Relaxed surfaces of Ca2Cu2Zn15 (R-3m)

Miller indices refer to the conventional cell with roughly a = 8.9 Å, c = 12.9 Å. A slab's termination, or an adsorbate's site, needn't be the most stable one. Unless it was free, the lattice is the bulk crystal's, which may come from another functional.

A (01-11) slab (10 Ca, 10 Cu and 75 Zn atoms), relaxed in PBEsol with the first 34 atoms held:
95
Lattice="8.8262 0 0 -4.4131 14.9663 0 0 0 25.636" pbc="T T F"
Zn 2.207 1.193 10.901
Zn 6.62 1.193 10.901
Ca 0 3.74 10.932
Zn -1.854 8.676 10.901
Zn 1.854 8.676 10.901
Ca 0 13.613 10.87
Zn -2.195 11.331 10.988
Zn 2.195 11.331 10.988
Zn 3.133 3.518 11.186
Zn 5.693 3.518 11.186
Cu 4.413 9.776 11.554
Zn 0 10.37 11.891
Zn 4.413 5.531 11.996
Zn 0 0.692 12.101
Cu 4.413 1.286 12.438
Zn 3.133 7.544 12.806
Zn 5.693 7.544 12.806
Zn -2.218 14.698 13.004
Zn 2.218 14.698 13.004
Zn 1.854 2.386 13.091
Zn 6.973 2.386 13.091
Ca 0 7.323 13.06
Zn -2.207 9.869 13.091
Zn 2.207 9.869 13.091
Ca 4.413 12.416 13.122
Zn 2.195 5.041 13.179
Zn 6.631 5.041 13.179
Zn -1.28 12.194 13.376
Zn 1.28 12.194 13.376
Cu 4.413 3.486 13.745
Zn 0 4.08 14.082
Zn 0 14.207 14.187
Zn 4.413 9.369 14.292
Cu 0 9.962 14.628
Zn 4.413 8.034 7.827
Zn 0 3 7.993
Zn 0 13.628 7.963
Zn 2.216 0.06 8.519
Zn 6.61 0.06 8.519
Zn -1.332 5.11 8.491
Zn 1.332 5.11 8.491
Cu 4.413 13.78 8.456
Ca 4.413 4.953 8.603
Zn -2.202 7.467 8.595
Zn 2.202 7.467 8.595
Zn -2.19 12.437 8.589
Zn 2.19 12.437 8.589
Ca 0 10.11 8.71
Zn 4.413 1.378 8.815
Zn 2.279 2.677 8.811
Zn 6.547 2.677 8.811
Zn 3.086 9.866 8.95
Zn 5.74 9.866 8.95
Cu 0 1.045 9.468
Zn 0 7.004 9.795
Zn 4.413 11.762 9.892
Cu 4.413 7.534 10.421
Zn -3.103 13.812 10.71
Zn 3.103 13.812 10.71
Zn 2.201 6.057 10.806
Zn 6.626 6.057 10.806
Zn 3.154 1.259 15.039
Zn 5.673 1.259 15.039
Ca 0 1.017 15.2
Zn -2.271 8.392 15.19
Zn 2.271 8.392 15.19
Zn 2.293 3.583 15.305
Zn 6.533 3.583 15.305
Zn -2.631 11.087 15.311
Zn 2.631 11.087 15.311
Zn -2.198 13.694 15.347
Zn 2.198 13.694 15.347
Zn -1.315 5.935 15.424
Zn 1.315 5.935 15.424
Ca 4.413 6.09 15.499
Cu 0 12.161 15.911
Zn 0 7.994 16.237
Zn 4.413 12.755 16.402
Cu 0 3.645 16.687
Zn 4.413 3.123 16.834
Zn -1.277 9.953 17.146
Zn 1.277 9.953 17.146
Zn 1.953 2.07 17.411
Zn 6.873 2.07 17.411
Ca 4.413 9.659 17.488
Zn -2.01 12.315 17.537
Zn 2.01 12.315 17.537
Zn 2.211 4.68 17.601
Zn 6.616 4.68 17.601
Zn 2.158 7.296 17.561
Zn 6.668 7.296 17.561
Ca 0 14.845 17.591
Cu 0 5.911 17.668
Zn -3.097 14.625 17.658
Zn 3.097 14.625 17.658
